Relaxed structures: Pnma GeSe(001) on Pnma MoO3(100)

1 cell of GeSe(001) on 3 of MoO3(100), with [010] along [001]; the film is strained by +3.1% and +1.4% in the plane and −3.3% along its normal. The learned potential PET-MAD placed the film on the substrate, for up to three pairs of terminations. DFT then relaxed up to 6 Å on each side of the interface, with the rest of the substrate held and the rest of the film rigid, and the same atoms of each slab alone.

The strained slab of Pnma GeSe(001) alone (20 Ge and 20 Se atoms), relaxed in r2SCAN+rVV10:
40
Lattice="0 3.9015 0 -11.0606 0 0 0 0 35.84" pbc="T T F"
Ge -3.33 1.793 6.701
Se -5.556 1.79 7.905
Se -2.371 3.744 8.087
Ge -10.868 3.744 8.439
Ge -5.258 3.741 9.602
Se -0.018 1.793 10.112
Se -7.754 3.74 10.086
Ge -2.566 1.792 10.701
Ge -7.992 1.789 11.783
Se -5.512 1.785 12.407
Se -2.259 3.742 12.369
Ge -10.822 3.735 12.878
Ge -5.293 3.732 14.102
Se -11.043 1.789 14.572
Se -7.791 3.74 14.621
Ge -2.48 1.81 15.088
Ge -8.013 1.797 16.312
Se -5.512 1.785 16.829
Se -2.258 3.75 16.781
Ge -10.822 3.735 17.3
Ge -5.293 3.732 18.524
Se -11.043 1.789 18.994
Se -7.791 3.74 19.043
Ge -2.48 1.81 19.51
Ge -8.013 1.797 20.734
Se -2.258 3.75 21.203
Se -5.512 1.785 21.251
Ge -10.822 3.735 21.722
Ge -5.293 3.732 22.946
Se -11.043 1.789 23.416
Se -7.791 3.74 23.465
Ge -2.455 1.791 24.048
Ge -8.091 1.792 25.125
Se -5.564 1.792 25.736
Se -2.22 3.739 25.726
Ge -10.795 3.733 26.259
Ge -5.338 3.74 27.388
Se -7.883 3.736 27.799
Se -0.025 1.78 27.937
Ge -8.872 1.786 29.16
